Relaxed crystal structures

DyHg3 (P63/mmc), relaxed in r2SCAN:
{"group": "P6_3/mmc", "cell": {"a": 6.589, "c": 4.928}, "sites": [["Dy", "2c", "1/3", "2/3", 0.25], ["Hg", "6h", 0.8339, 0.6678, 0.25]]}

WIr3 (P63/mmc), relaxed in PBEsol:
{"group": "P6_3/mmc", "cell": {"a": 5.489, "c": 4.383}, "sites": [["W", "2c", "1/3", "2/3", 0.25], ["Ir", "6h", 0.8337, 0.6674, 0.25]]}
